Relaxed structures from a DFT study of Sc in place of Ga at the 180° domain wall on (10-10) in wurtzite GaN

They can include metastable forms and reference structures, such as a clean host or a free molecule. Learned potentials proposed many of the starting structures, and made any amorphous part.

The defect with the wall at one place (Ga107N108Sc), relaxed in r2SCAN+rVV10:
216
Lattice="10.3488 0 0 0 9.5308 0 0.0003 1.5883 24.8542" pbc="T T T"
N 2.86 2.294 0.971
Ga 4.838 2.295 0.981
N 8.033 2.294 0.969
Ga 10.013 2.294 0.978
N 2.86 5.472 0.971
Ga 4.838 5.472 0.981
N 8.033 5.472 0.969
Ga 10.013 5.473 0.978
N 2.86 8.649 0.972
Ga 4.839 8.649 0.982
N 8.033 8.649 0.97
Ga 10.013 8.649 0.98
Ga 2.232 0.706 1.849
Ga 7.406 0.706 1.848
Ga 2.232 3.883 1.847
Ga 7.405 3.883 1.846
Ga 2.232 7.06 1.849
Ga 7.406 7.06 1.849
N 0.291 0.707 1.863
N 5.465 0.706 1.866
N 0.291 3.883 1.858
N 5.465 3.883 1.865
N 0.291 7.06 1.863
N 5.465 7.06 1.867
N 2.866 0.706 3.693
Ga 4.811 0.706 3.702
N 8.04 0.707 3.692
Ga 9.986 0.707 3.697
N 2.867 3.883 3.69
Ga 4.811 3.883 3.7
N 8.04 3.883 3.689
Ga 9.985 3.883 3.69
N 2.866 7.06 3.693
Ga 4.811 7.06 3.702
N 8.04 7.06 3.692
Ga 9.986 7.06 3.697
N 0.28 2.299 4.599
Ga 2.229 2.296 4.603
N 5.453 2.296 4.609
Ga 7.402 2.296 4.603
N 0.28 5.468 4.599
Ga 2.229 5.47 4.603
N 5.453 5.471 4.609
Ga 7.402 5.471 4.603
N 0.28 8.649 4.603
Ga 2.229 8.649 4.605
N 5.453 8.649 4.611
Ga 7.404 8.649 4.605
N 2.865 2.298 6.439
Ga 4.813 2.296 6.444
N 8.037 2.297 6.439
Ga 9.986 2.303 6.43
N 2.865 5.469 6.439
Ga 4.813 5.47 6.444
N 8.037 5.469 6.439
Ga 9.986 5.464 6.43
N 2.864 8.649 6.443
Ga 4.813 8.649 6.445
N 8.04 8.649 6.441
Ga 9.989 8.649 6.436
N 0.277 0.718 7.331
N 0.277 7.048 7.331
Ga 2.225 0.71 7.352
N 5.452 0.707 7.358
Ga 7.4 0.708 7.352
N 0.277 3.883 7.357
Ga 2.226 3.883 7.357
N 5.45 3.883 7.363
Ga 7.399 3.883 7.357
Ga 2.225 7.056 7.352
N 5.452 7.059 7.358
Ga 7.4 7.059 7.352
N 2.869 0.718 9.186
Ga 4.814 0.713 9.194
N 8.036 0.706 9.189
Ga 9.989 0.717 9.16
N 2.862 3.883 9.195
Ga 4.813 3.883 9.199
N 8.04 3.883 9.192
Ga 9.989 3.883 9.194
N 2.869 7.049 9.186
Ga 9.989 7.05 9.16
Ga 4.814 7.053 9.194
N 8.035 7.06 9.189
N 0.31 8.649 9.992
N 0.271 2.292 10.114
Ga 2.219 2.295 10.106
N 5.452 2.296 10.116
Ga 7.398 2.295 10.102
N 0.271 5.474 10.114
Ga 2.22 5.471 10.106
N 5.452 5.47 10.116
Ga 7.397 5.471 10.102
Ga 2.24 8.649 10.074
N 5.428 8.649 10.11
Ga 7.373 8.649 10.093
N 2.878 2.303 11.94
N 8.042 2.294 11.941
N 2.878 5.464 11.94
N 8.043 5.472 11.941
N 2.84 8.649 11.944
N 7.963 8.649 11.94
Ga 4.814 2.301 11.96
Ga 9.986 2.315 11.966
Ga 4.814 5.465 11.96
Ga 9.986 5.452 11.966
Ga 4.801 8.649 11.962
Sc 10.025 8.649 11.957
N 0.266 3.883 12.849
Ga 2.244 3.883 12.834
N 5.445 3.883 12.847
Ga 7.421 3.883 12.832
Ga 7.393 7.054 12.832
Ga 7.392 10.243 12.832
N 0.299 6.968 12.906
Ga 2.267 7.038 12.855
N 5.413 7.056 12.852
N 5.413 10.241 12.853
N 0.299 10.329 12.906
Ga 2.267 10.259 12.855
Ga 0.34 3.883 14.793
N 2.32 3.883 14.778
Ga 5.52 3.883 14.79
N 7.5 3.883 14.775
Ga 0.365 7.038 14.825
N 2.344 7.062 14.798
Ga 5.509 7.058 14.795
N 7.49 7.058 14.774
N 2.344 10.235 14.798
Ga 5.509 10.239 14.795
N 7.491 10.239 14.774
Ga 0.365 10.259 14.825
Ga 2.955 2.301 15.669
N 4.894 2.3 15.682
Ga 8.123 2.294 15.659
N 10.063 2.306 15.699
Ga 2.955 5.465 15.669
N 4.894 5.467 15.682
Ga 8.123 5.472 15.659
N 10.063 5.461 15.699
Ga 2.962 8.649 15.676
N 4.898 8.649 15.684
Ga 8.126 8.649 15.651
N 10.071 8.649 15.676
Ga 0.369 2.3 17.528
N 2.315 2.297 17.511
Ga 5.545 2.296 17.517
N 7.489 2.295 17.504
Ga 0.369 5.466 17.529
N 2.315 5.469 17.511
Ga 5.545 5.471 17.517
N 7.489 5.471 17.504
Ga 0.368 8.649 17.518
N 2.314 8.649 17.513
Ga 5.549 8.649 17.518
N 7.494 8.649 17.5
Ga 2.953 3.883 18.425
N 4.902 3.883 18.427
Ga 8.125 3.883 18.419
N 10.074 3.883 18.438
Ga 2.952 7.059 18.422
N 4.902 7.06 18.424
Ga 8.127 7.06 18.416
N 10.076 7.06 18.426
Ga 2.952 10.238 18.422
N 4.902 10.237 18.424
Ga 8.127 10.237 18.416
N 10.076 10.237 18.426
Ga 0.364 3.883 20.269
N 2.314 3.883 20.26
Ga 5.539 3.883 20.263
N 7.487 3.883 20.256
Ga 0.364 7.061 20.263
N 2.314 7.06 20.258
Ga 5.539 7.06 20.261
N 7.488 7.06 20.253
Ga 0.364 10.237 20.262
N 2.314 10.238 20.258
Ga 5.539 10.237 20.26
N 7.488 10.237 20.253
Ga 2.956 2.294 21.166
N 4.901 2.294 21.173
Ga 8.13 2.294 21.163
N 10.075 2.293 21.175
Ga 2.956 5.472 21.166
N 4.901 5.472 21.173
Ga 8.13 5.472 21.163
N 10.075 5.473 21.175
Ga 2.956 8.649 21.164
N 4.901 8.649 21.172
Ga 8.13 8.649 21.162
N 10.075 8.649 21.173
Ga 0.362 2.294 23.017
N 2.303 2.294 23.001
Ga 5.537 2.294 23.016
N 7.477 2.294 22.998
Ga 0.362 5.472 23.017
N 2.303 5.472 23.001
Ga 5.537 5.472 23.016
N 7.477 5.472 22.998
Ga 0.362 8.649 23.016
N 2.303 8.649 23
Ga 5.537 8.649 23.015
N 7.477 8.649 22.997
Ga 2.93 3.883 23.885
N 4.909 3.883 23.894
Ga 8.104 3.883 23.882
N 10.083 3.883 23.892
Ga 2.93 7.061 23.884
N 4.909 7.061 23.894
Ga 8.103 7.061 23.882
N 10.082 7.061 23.892
Ga 2.93 10.237 23.885
N 4.909 10.237 23.894
Ga 8.104 10.237 23.883
N 10.083 10.236 23.894

The defect with the wall at one place (Ga107N108Sc), relaxed in r2SCAN+rVV10:
216
Lattice="10.3488 0 0 0 9.5308 0 0.0003 1.5883 24.8542" pbc="T T T"
N 2.86 2.294 0.97
Ga 4.839 2.294 0.98
N 8.034 2.294 0.97
Ga 10.013 2.294 0.978
N 2.86 5.472 0.971
Ga 4.839 5.472 0.98
N 8.034 5.472 0.97
Ga 10.013 5.473 0.979
N 2.86 8.649 0.972
Ga 4.839 8.649 0.981
N 8.034 8.649 0.971
Ga 10.013 8.649 0.98
Ga 2.233 0.706 1.849
Ga 7.407 0.706 1.849
Ga 2.233 3.883 1.847
Ga 7.406 3.883 1.847
Ga 2.233 7.06 1.849
Ga 7.407 7.06 1.849
N 0.292 0.707 1.863
N 5.466 0.706 1.866
N 0.293 3.883 1.858
N 5.466 3.883 1.864
N 0.292 7.06 1.863
N 5.466 7.06 1.866
N 2.869 0.706 3.692
Ga 4.814 0.706 3.701
N 8.043 0.707 3.692
Ga 9.988 0.707 3.698
N 2.869 3.883 3.689
Ga 4.814 3.883 3.699
N 8.042 3.883 3.69
Ga 9.988 3.883 3.691
N 2.869 7.06 3.693
Ga 4.814 7.06 3.701
N 8.043 7.06 3.693
Ga 9.988 7.06 3.698
N 0.283 2.298 4.599
Ga 2.232 2.296 4.603
N 5.456 2.296 4.609
Ga 7.406 2.296 4.604
N 0.283 5.468 4.599
Ga 2.232 5.47 4.604
N 5.456 5.471 4.609
Ga 7.406 5.471 4.604
N 0.283 8.649 4.603
Ga 2.232 8.649 4.605
N 5.456 8.649 4.61
Ga 7.407 8.649 4.606
N 2.869 2.297 6.439
Ga 4.817 2.296 6.443
N 8.041 2.297 6.44
Ga 9.99 2.303 6.43
N 2.869 5.469 6.439
Ga 4.817 5.47 6.443
N 8.041 5.469 6.44
Ga 9.99 5.464 6.43
N 2.867 8.649 6.443
Ga 4.816 8.649 6.445
N 8.044 8.649 6.442
Ga 9.993 8.649 6.436
N 0.281 0.718 7.332
N 0.281 7.048 7.332
Ga 2.23 0.71 7.353
N 5.456 0.707 7.358
Ga 7.404 0.708 7.355
N 0.281 3.883 7.358
Ga 2.231 3.883 7.358
N 5.455 3.883 7.362
Ga 7.404 3.883 7.36
Ga 2.23 7.056 7.353
N 5.456 7.059 7.358
Ga 7.404 7.059 7.355
N 2.874 0.718 9.186
Ga 4.817 0.713 9.191
N 8.04 0.706 9.191
Ga 9.992 0.717 9.159
N 2.866 3.883 9.194
Ga 4.817 3.883 9.197
N 8.044 3.883 9.194
Ga 9.992 3.883 9.194
N 2.874 7.049 9.186
Ga 9.992 7.05 9.159
Ga 4.818 7.053 9.191
N 8.04 7.06 9.191
N 0.315 8.649 9.993
N 0.276 2.292 10.114
Ga 2.228 2.296 10.112
N 5.458 2.296 10.114
Ga 7.406 2.295 10.111
N 0.276 5.474 10.114
Ga 2.228 5.471 10.112
N 5.458 5.47 10.114
Ga 7.406 5.471 10.111
Ga 2.248 8.649 10.079
N 5.432 8.649 10.109
Ga 7.381 8.649 10.104
N 2.874 2.304 11.944
N 2.874 5.462 11.944
N 2.833 8.649 11.949
N 7.962 8.649 11.948
Sc 10.032 8.648 11.95
Ga 4.819 2.301 11.95
N 8.038 2.294 11.95
Ga 9.991 2.314 11.96
Ga 4.819 5.465 11.95
N 8.038 5.472 11.95
Ga 9.992 5.452 11.96
Ga 4.805 8.649 11.953
N 0.279 3.883 12.877
Ga 2.223 3.883 12.863
N 5.455 3.883 12.873
Ga 7.399 3.883 12.863
N 0.315 6.967 12.934
Ga 2.244 7.035 12.879
N 5.43 7.056 12.874
Ga 7.375 7.055 12.865
N 5.43 10.241 12.874
Ga 7.375 10.242 12.865
N 0.315 10.329 12.933
Ga 2.244 10.263 12.879
N 2.874 3.883 14.701
Ga 4.816 3.883 14.717
N 8.053 3.883 14.698
Ga 9.994 3.883 14.724
Ga 9.993 7.039 14.746
N 2.882 7.058 14.716
Ga 4.818 7.059 14.725
N 8.049 7.058 14.699
N 2.882 10.239 14.716
Ga 4.818 10.239 14.725
N 8.049 10.24 14.699
Ga 9.993 10.258 14.746
N 0.267 2.308 15.627
Ga 2.246 2.298 15.597
N 5.446 2.298 15.6
Ga 7.424 2.297 15.589
N 0.267 5.459 15.628
Ga 2.246 5.469 15.597
N 5.446 5.469 15.6
Ga 7.424 5.469 15.589
N 0.265 8.649 15.603
Ga 2.247 8.649 15.591
N 5.45 8.649 15.598
Ga 7.428 8.649 15.587
N 2.323 2.296 17.539
Ga 5.516 2.295 17.542
N 7.496 2.295 17.531
N 2.323 5.47 17.539
Ga 5.516 5.471 17.542
N 7.496 5.471 17.531
Ga 0.341 8.649 17.547
N 2.32 8.649 17.533
Ga 5.518 8.649 17.541
N 7.498 8.649 17.529
Ga 0.344 2.3 17.56
Ga 0.344 5.466 17.56
Ga 2.951 3.883 18.416
N 4.891 3.883 18.429
Ga 8.122 3.883 18.412
N 10.061 3.883 18.445
Ga 2.95 7.061 18.412
N 4.89 7.061 18.426
Ga 8.123 7.06 18.409
N 10.064 7.061 18.432
Ga 2.95 10.236 18.411
N 4.89 10.236 18.426
Ga 8.123 10.238 18.409
N 10.064 10.237 18.432
Ga 0.365 3.883 20.277
N 2.312 3.883 20.259
Ga 5.54 3.883 20.268
N 7.485 3.883 20.256
Ga 0.365 7.061 20.27
N 2.312 7.061 20.256
Ga 5.539 7.06 20.265
N 7.486 7.06 20.253
Ga 0.365 10.236 20.269
N 2.312 10.237 20.256
Ga 5.54 10.237 20.265
N 7.486 10.237 20.253
Ga 2.952 2.294 21.163
N 4.899 2.294 21.172
Ga 8.126 2.294 21.161
N 10.073 2.293 21.176
Ga 2.952 5.473 21.163
N 4.899 5.472 21.172
Ga 8.126 5.472 21.161
N 10.073 5.473 21.176
Ga 2.952 8.649 21.162
N 4.899 8.649 21.172
Ga 8.126 8.649 21.16
N 10.072 8.649 21.174
Ga 0.361 2.294 23.018
N 2.302 2.294 23
Ga 5.536 2.294 23.016
N 7.476 2.294 22.999
Ga 0.361 5.473 23.019
N 2.302 5.472 23
Ga 5.536 5.472 23.016
N 7.476 5.472 22.999
Ga 0.361 8.649 23.017
N 2.302 8.649 22.999
Ga 5.536 8.649 23.016
N 7.476 8.649 22.998
Ga 2.929 3.883 23.883
N 4.908 3.883 23.893
Ga 8.102 3.883 23.883
N 10.082 3.883 23.892
Ga 2.929 7.061 23.884
N 4.908 7.061 23.893
Ga 8.102 7.061 23.883
N 10.082 7.061 23.893
Ga 2.929 10.237 23.884
N 4.908 10.237 23.894
Ga 8.103 10.237 23.883
N 10.082 10.236 23.894
